Relaxed structures: Cmcm Sr2Ta2O7(010) on I-42d AgGaS2(101)

3 cells of Sr2Ta2O7(010) on 2 of AgGaS2(101), with [001] along [010]; the film is strained by +0.8% and −0.5% in the plane and +0.1% along its normal. The learned potential PET-MAD placed the film on the substrate, for up to three pairs of terminations. DFT then relaxed up to 6 Å on each side of the interface, with the rest of the substrate held and the rest of the film rigid, and the same atoms of each slab alone.

The interface (20 Ag, 20 Ga, 84 O, 40 S, 24 Sr and 24 Ta atoms), relaxed in r2SCAN+rVV10:
212
Lattice="5.7346 0 0 0 11.8003 0 0 0 64" pbc="T T F"
S 4.384 3.413 6.66
S 1.516 9.313 6.66
S 1.589 1.16 7.456
S 4.456 7.06 7.456
Ga 5.394 5.062 7.671
Ga 2.527 10.963 7.671
Ga 2.873 2.864 8.226
Ga 0.005 8.764 8.226
S 1.555 4.713 8.786
S 4.422 10.613 8.786
Ag 0.126 0.816 9.495
Ag 2.994 6.716 9.495
S 4.058 2.475 10.165
S 1.191 8.375 10.165
Ag 5.728 4.291 10.759
Ag 2.861 10.191 10.759
S 1.434 0.329 11.613
S 4.301 6.229 11.613
Ga 2.867 2.046 12.05
Ga 0 7.947 12.05
S 1.651 3.87 12.676
S 4.518 9.77 12.676
Ga 2.867 5.693 13.303
Ga 0 11.593 13.303
S 4.301 1.511 13.739
S 1.434 7.411 13.739
Ag 0 3.44 14.556
Ag 2.867 9.34 14.556
S 4.084 5.263 15.182
S 1.216 11.163 15.182
Ag 2.867 1.186 15.809
Ag 0 7.087 15.809
S 1.434 3.115 16.625
S 4.301 9.015 16.625
Ga 2.867 4.833 17.062
Ga 0 10.733 17.062
S 4.518 0.756 17.688
S 1.651 6.657 17.688
Ga 0 2.58 18.315
Ga 2.867 8.48 18.315
S 4.301 4.298 18.751
S 1.434 10.198 18.751
Ag 2.867 0.326 19.568
Ag 0 6.227 19.568
S 1.216 2.15 20.194
S 4.084 8.05 20.194
Ag 2.867 3.973 20.821
Ag 0 9.873 20.821
S 4.301 0.002 21.637
S 1.434 5.902 21.637
Ga 0 1.72 22.074
Ga 2.867 7.62 22.074
S 4.518 3.543 22.7
S 1.651 9.443 22.7
Ga 0 5.367 23.327
Ga 2.867 11.267 23.327
S 1.434 1.184 23.763
S 4.301 7.085 23.763
Ag 2.867 3.113 24.58
Ag 0 9.014 24.58
S 1.216 4.937 25.206
S 4.084 10.837 25.206
Ag 5.647 0.909 25.78
Ag 3.06 6.626 25.965
S 1.477 8.584 26.516
S 4.308 2.846 26.671
Ga 2.857 10.297 27.036
Ga 0.048 4.523 27.142
S 1.686 0.421 27.529
S 4.606 6.304 27.955
Ga 0.147 8.215 28.319
Ga 2.913 2.211 28.357
S 4.259 9.774 28.727
S 1.509 3.985 28.857
Ag 5.55 0.163 29.023
Ag 2.494 6.32 29.46
S 3.71 1.293 30.222
S 1.259 8.324 30.238
Ag 2.129 10.779 30.272
Ag 0.042 2.74 30.353
Sr 4.35 8.628 31.97
O 5.73 2.842 32.618
O 2.844 6.697 32.612
O 2.837 10.601 32.592
O 5.711 10.662 32.596
O 5.686 6.689 32.676
O 2.915 2.902 32.767
Sr 4.26 0.815 33.193
Sr 4.304 4.829 33.451
Ta 1.429 2.816 33.799
Ta 1.417 6.76 33.764
Ta 1.395 10.62 33.757
O 1.435 0.827 34.069
O 1.368 4.777 34.177
O 1.387 8.697 34.173
O 5.653 2.775 35.429
O 2.752 2.797 35.525
O 2.811 6.677 35.474
O 5.733 6.693 35.501
O 2.797 10.722 35.471
O 5.728 10.733 35.47
Sr 1.389 0.816 36.718
Ta 4.249 2.795 36.722
Sr 1.39 4.788 36.742
Ta 4.267 6.745 36.69
Sr 1.395 8.703 36.727
Ta 4.26 10.668 36.679
O 4.253 0.835 36.928
O 4.265 4.761 36.897
O 4.255 8.707 36.897
O 2.822 2.798 38.191
O 5.687 2.804 38.193
O 2.822 6.731 38.191
O 5.687 6.737 38.193
O 2.822 10.665 38.191
O 5.687 10.671 38.193
O 1.386 0.834 39.466
O 1.386 4.768 39.466
O 1.386 8.701 39.466
Sr 4.255 0.834 39.637
Sr 4.255 4.768 39.637
Sr 4.255 8.701 39.637
Ta 1.388 2.8 39.692
Ta 1.388 6.734 39.692
Ta 1.388 10.667 39.692
O 2.861 2.816 40.9
O 5.652 2.784 40.9
O 2.861 6.75 40.9
O 5.652 6.717 40.9
O 2.861 10.683 40.9
O 5.652 10.65 40.9
O 4.256 0.835 42.239
O 4.256 4.768 42.239
O 4.256 8.702 42.239
Ta 4.255 2.802 42.538
Ta 4.255 6.735 42.538
Ta 4.255 10.669 42.538
O 2.899 2.788 43.816
O 5.612 2.814 43.815
O 2.899 6.722 43.816
O 5.612 6.747 43.815
O 2.899 10.655 43.816
O 5.612 10.681 43.815
Sr 1.389 0.835 43.984
Sr 1.389 4.768 43.984
Sr 1.389 8.702 43.984
Sr 4.256 2.801 45.996
Sr 4.256 6.734 45.996
Sr 4.256 10.668 45.996
O 0.034 0.82 46.165
O 2.745 0.847 46.169
O 0.034 4.753 46.165
O 2.745 4.781 46.169
O 0.034 8.687 46.165
O 2.745 8.714 46.169
Ta 1.388 0.832 47.445
Ta 1.388 4.766 47.445
Ta 1.388 8.699 47.445
O 1.388 2.8 47.742
O 1.388 6.734 47.742
O 1.388 10.667 47.742
O 2.784 0.818 49.084
O 5.729 0.848 49.084
O 2.784 4.751 49.084
O 5.729 4.781 49.084
O 2.784 8.685 49.084
O 5.729 8.714 49.084
Ta 4.256 0.834 50.291
Sr 1.388 2.8 50.345
Ta 4.256 4.768 50.291
Sr 1.388 6.733 50.345
Ta 4.256 8.701 50.291
Sr 1.388 10.667 50.345
O 4.255 2.801 50.516
O 4.255 6.734 50.516
O 4.255 10.668 50.516
O 2.822 0.831 51.791
O 5.687 0.837 51.793
O 2.822 4.765 51.791
O 5.687 4.771 51.793
O 2.822 8.698 51.791
O 5.687 8.704 51.793
O 1.386 2.801 53.065
O 1.386 6.734 53.065
O 1.386 10.668 53.065
Ta 1.391 0.834 53.285
Sr 4.262 2.801 53.258
Ta 1.391 4.767 53.285
Sr 4.262 6.734 53.258
Ta 1.391 8.701 53.285
Sr 4.262 10.668 53.258
O 2.839 0.835 54.512
O 5.669 0.833 54.507
O 2.839 4.768 54.512
O 5.669 4.766 54.507
O 2.839 8.702 54.512
O 5.669 8.7 54.507
O 4.259 2.8 55.857
O 4.259 6.734 55.857
O 4.259 10.667 55.857
Ta 4.263 0.832 56.233
Ta 4.263 4.765 56.233
Ta 4.263 8.699 56.233
Sr 1.4 2.8 56.834
Sr 1.4 6.734 56.834
Sr 1.4 10.667 56.834
O 2.814 0.831 57.343
O 5.715 0.831 57.338
O 2.814 4.764 57.343
O 5.715 4.764 57.338
O 2.814 8.698 57.343
O 5.715 8.697 57.338

The strained slab of Cmcm Sr2Ta2O7(010) alone (84 O, 24 Sr and 24 Ta atoms), relaxed in r2SCAN+rVV10:
132
Lattice="5.7346 0 0 0 11.8003 0 0 0 38.4" pbc="T T F"
O 2.597 2.809 6.802
O 2.6 6.741 6.808
O 2.598 10.665 6.804
O 5.452 2.803 7.01
O 5.453 6.738 7.007
O 5.452 10.675 7.01
Sr 3.971 0.838 7.329
Sr 3.977 4.772 7.343
Sr 3.979 8.705 7.356
Ta 1.232 2.805 8.022
Ta 1.23 6.739 8.022
Ta 1.231 10.672 8.022
O 1.361 0.838 8.392
O 1.349 4.771 8.393
O 1.344 8.705 8.395
O 2.866 2.81 9.652
O 2.865 6.742 9.653
O 2.867 10.666 9.652
O 0.043 2.802 9.818
O 0.041 6.737 9.818
O 0.043 10.675 9.819
Sr 1.381 0.838 10.989
Ta 4.242 2.805 10.955
Sr 1.379 4.771 10.988
Ta 4.242 6.738 10.956
Sr 1.378 8.705 10.989
Ta 4.242 10.672 10.955
O 4.229 0.838 11.165
O 4.234 4.772 11.166
O 4.236 8.705 11.166
O 2.818 2.802 12.45
O 2.818 6.736 12.45
O 2.818 10.669 12.45
O 5.683 2.808 12.452
O 5.683 6.742 12.452
O 5.683 10.675 12.452
O 1.382 0.839 13.724
O 1.382 4.772 13.724
O 1.382 8.705 13.724
Sr 4.252 0.838 13.896
Sr 4.252 4.772 13.896
Sr 4.252 8.705 13.896
Ta 1.385 2.804 13.95
Ta 1.385 6.738 13.95
Ta 1.385 10.671 13.95
O 2.857 2.821 15.158
O 5.648 2.788 15.159
O 5.648 6.721 15.159
O 2.857 6.754 15.158
O 2.857 10.687 15.158
O 5.648 10.655 15.159
O 4.252 0.839 16.498
O 4.252 4.772 16.498
O 4.252 8.706 16.498
Ta 4.251 2.806 16.796
Ta 4.251 6.739 16.796
Ta 4.251 10.673 16.796
O 2.896 2.792 18.074
O 5.608 2.818 18.073
O 2.896 6.726 18.074
O 5.608 6.752 18.073
O 2.896 10.659 18.074
O 5.608 10.685 18.073
Sr 1.385 0.839 18.242
Sr 1.385 4.772 18.242
Sr 1.385 8.706 18.242
Sr 4.252 2.805 20.254
Sr 4.252 6.738 20.254
Sr 4.252 10.672 20.254
O 0.03 0.824 20.424
O 2.742 0.851 20.427
O 0.03 4.757 20.424
O 2.742 4.785 20.427
O 0.03 8.691 20.424
O 2.742 8.718 20.427
Ta 1.384 0.837 21.703
Ta 1.384 4.77 21.703
Ta 1.384 8.703 21.703
O 1.384 2.804 22.001
O 1.384 6.738 22.001
O 1.384 10.671 22.001
O 2.78 0.822 23.342
O 5.725 0.852 23.342
O 2.78 4.756 23.342
O 5.725 4.785 23.342
O 2.78 8.689 23.342
O 5.725 8.719 23.342
Ta 4.252 0.838 24.55
Ta 4.252 4.772 24.55
Ta 4.252 8.705 24.55
Sr 1.385 2.804 24.603
Sr 1.385 6.738 24.603
Sr 1.385 10.671 24.603
O 4.252 2.805 24.774
O 4.252 6.739 24.774
O 4.252 10.672 24.774
O 2.818 0.835 26.049
O 2.818 4.769 26.049
O 2.818 8.702 26.049
O 5.683 0.842 26.051
O 5.683 4.775 26.051
O 5.683 8.708 26.051
O 1.382 2.805 27.323
O 1.382 6.739 27.323
O 1.382 10.672 27.323
Ta 1.388 0.838 27.543
Sr 4.259 2.805 27.517
Ta 1.388 4.771 27.543
Sr 4.259 6.738 27.517
Ta 1.388 8.705 27.543
Sr 4.259 10.672 27.517
O 2.836 0.839 28.771
O 5.666 0.837 28.765
O 2.836 4.773 28.771
O 5.666 4.77 28.765
O 2.836 8.706 28.771
O 5.666 8.704 28.765
O 4.255 2.804 30.116
O 4.255 6.738 30.116
O 4.255 10.671 30.116
Ta 4.26 0.836 30.491
Ta 4.26 4.769 30.491
Ta 4.26 8.703 30.491
Sr 1.396 2.804 31.092
Sr 1.396 6.738 31.092
Sr 1.396 10.671 31.092
O 2.81 0.835 31.601
O 5.711 0.835 31.596
O 2.81 4.769 31.601
O 5.711 4.768 31.596
O 2.81 8.702 31.601
O 5.711 8.702 31.596

The interface (20 Ag, 20 Ga, 84 O, 40 S, 24 Sr and 24 Ta atoms), relaxed in r2SCAN+rVV10:
212
Lattice="5.7346 0 0 0 11.8003 0 0 0 64" pbc="T T F"
S 0.87 5.686 6.658
S 3.737 11.586 6.658
Ag 2.686 4.28 7.118
Ag 5.554 10.181 7.118
Ag 5.454 1.109 7.902
Ag 2.586 7.009 7.902
S 4.417 3.369 8.432
S 1.55 9.27 8.432
Ga 0.081 5.209 8.696
Ga 2.948 11.109 8.696
S 1.679 1.091 9.423
S 4.546 6.991 9.423
Ga 2.863 2.936 10.076
Ga 5.731 8.836 10.076
S 1.426 4.65 10.493
S 4.293 10.55 10.493
Ag 0.019 0.664 11.297
Ag 2.886 6.564 11.297
S 4.084 2.476 11.94
S 1.216 8.376 11.94
Ag 0 4.3 12.566
Ag 2.867 10.2 12.566
S 1.434 0.329 13.383
S 4.301 6.229 13.383
Ga 2.867 2.046 13.819
Ga 0 7.947 13.819
S 1.651 3.87 14.446
S 4.518 9.77 14.446
Ga 2.867 5.693 15.072
Ga 0 11.593 15.072
S 4.301 1.511 15.509
S 1.434 7.411 15.509
Ag 0 3.44 16.325
Ag 2.867 9.34 16.325
S 4.084 5.263 16.952
S 1.216 11.163 16.952
Ag 2.867 1.186 17.578
Ag 0 7.087 17.578
S 1.434 3.115 18.395
S 4.301 9.015 18.395
Ga 2.867 4.833 18.831
Ga 0 10.733 18.831
S 4.518 0.756 19.458
S 1.651 6.657 19.458
Ga 0 2.58 20.084
Ga 2.867 8.48 20.084
S 4.301 4.298 20.521
S 1.434 10.198 20.521
Ag 2.867 0.326 21.337
Ag 0 6.227 21.337
S 1.216 2.15 21.964
S 4.084 8.05 21.964
Ag 2.867 3.973 22.59
Ag 0 9.873 22.59
S 4.301 0.002 23.407
S 1.434 5.902 23.407
Ga 0 1.72 23.843
Ga 2.867 7.62 23.843
S 4.518 3.543 24.47
S 1.651 9.443 24.47
Ga 0 5.367 25.096
Ga 2.867 11.267 25.096
S 1.47 1.211 25.528
S 4.329 7.105 25.541
Ag 2.839 3.201 26.388
Ag 0.288 8.856 26.575
S 4.1 10.624 26.875
S 1.215 5.052 26.989
Ag 0.045 0.525 27.528
Ag 3.103 6.714 27.72
S 4.546 2.692 28.218
S 1.528 8.513 28.758
Ga 2.938 10.329 28.798
Ga 0.005 4.574 28.892
Ga 2.644 2.246 29.226
S 1.651 0.29 29.453
S 4.557 6.318 29.795
S 1.605 3.842 30.285
Ga 5.585 8.319 30.396
S 4.454 10.234 30.425
Sr 2.377 6.331 32.108
O 0.483 8.258 32.178
Sr 2.087 10.516 32.481
O 0.734 0.704 32.58
O 3.723 4.409 32.623
O 3.576 0.639 32.732
O 0.864 4.666 32.834
O 3.456 8.432 32.82
Sr 2.147 2.594 33.319
Ta 5.086 0.588 33.764
Ta 5.082 4.534 33.839
Ta 4.994 8.418 33.786
O 5.274 10.376 33.977
O 5.164 2.552 34.171
O 5.012 6.511 34.165
O 0.867 0.593 35.429
O 0.885 8.431 35.369
O 3.805 0.528 35.52
O 0.77 4.494 35.541
O 3.725 4.478 35.484
O 3.843 8.539 35.527
Ta 2.286 0.568 36.684
Sr 5.14 2.538 36.74
Ta 2.262 4.521 36.698
Sr 5.133 6.49 36.741
Ta 2.276 8.453 36.656
Sr 5.177 10.422 36.716
O 2.297 2.538 36.877
O 2.31 6.492 36.89
O 2.245 10.407 36.919
O 0.857 0.577 38.18
O 3.722 0.583 38.182
O 0.857 4.51 38.18
O 3.722 4.516 38.182
O 0.857 8.443 38.18
O 3.722 8.449 38.182
O 5.155 2.546 39.454
O 5.155 6.48 39.454
O 5.155 10.413 39.454
Sr 2.29 2.546 39.626
Sr 2.29 6.48 39.626
Sr 2.29 10.413 39.626
Ta 5.158 0.579 39.68
Ta 5.158 4.512 39.68
Ta 5.158 8.446 39.68
O 0.896 0.595 40.888
O 3.687 0.562 40.889
O 0.896 4.528 40.888
O 3.687 4.495 40.889
O 3.687 8.429 40.889
O 0.896 8.462 40.888
O 2.291 2.547 42.228
O 2.291 6.48 42.228
O 2.291 10.414 42.228
Ta 2.29 0.58 42.526
Ta 2.29 4.514 42.526
Ta 2.29 8.447 42.526
O 0.934 0.567 43.804
O 3.647 0.593 43.803
O 0.934 4.5 43.804
O 3.647 4.526 43.803
O 0.934 8.434 43.804
O 3.647 8.46 43.803
Sr 5.159 2.547 43.972
Sr 5.159 6.48 43.972
Sr 5.159 10.414 43.972
Sr 2.291 0.579 45.984
Sr 2.291 4.513 45.984
Sr 2.291 8.446 45.984
O 3.803 2.532 46.154
O 0.78 2.559 46.157
O 0.78 6.493 46.157
O 3.803 6.465 46.154
O 0.78 10.426 46.157
O 3.803 10.399 46.154
Ta 5.157 2.544 47.433
Ta 5.157 6.478 47.433
Ta 5.157 10.411 47.433
O 5.157 0.579 47.731
O 5.157 4.512 47.731
O 5.157 8.446 47.731
O 0.819 2.53 49.072
O 3.764 2.559 49.072
O 0.819 6.463 49.072
O 3.764 6.493 49.072
O 0.819 10.397 49.072
O 3.764 10.426 49.072
Sr 5.158 0.578 50.333
Ta 2.291 2.546 50.28
Sr 5.158 4.512 50.333
Ta 2.291 6.48 50.28
Sr 5.158 8.445 50.333
Ta 2.291 10.413 50.28
O 2.29 0.579 50.504
O 2.29 4.513 50.504
O 2.29 8.446 50.504
O 0.857 2.543 51.779
O 3.722 2.549 51.781
O 0.857 6.477 51.779
O 3.722 6.483 51.781
O 0.857 10.41 51.779
O 3.722 10.416 51.781
O 5.155 0.58 53.054
O 5.155 4.513 53.054
O 5.155 8.447 53.054
Sr 2.297 0.579 53.247
Sr 2.297 4.513 53.247
Sr 2.297 8.446 53.247
Ta 5.161 2.546 53.273
Ta 5.161 6.479 53.273
Ta 5.161 10.413 53.273
O 0.874 2.547 54.501
O 3.704 2.545 54.495
O 0.874 6.48 54.501
O 3.704 6.478 54.495
O 0.874 10.414 54.501
O 3.704 10.412 54.495
O 2.294 0.579 55.846
O 2.294 4.512 55.846
O 2.294 8.445 55.846
Ta 2.298 2.544 56.221
Ta 2.298 6.477 56.221
Ta 2.298 10.411 56.221
Sr 5.169 0.579 56.822
Sr 5.169 4.512 56.822
Sr 5.169 8.446 56.822
O 0.849 2.543 57.331
O 3.75 2.542 57.327
O 0.849 6.476 57.331
O 3.75 6.476 57.327
O 0.849 10.41 57.331
O 3.75 10.409 57.327
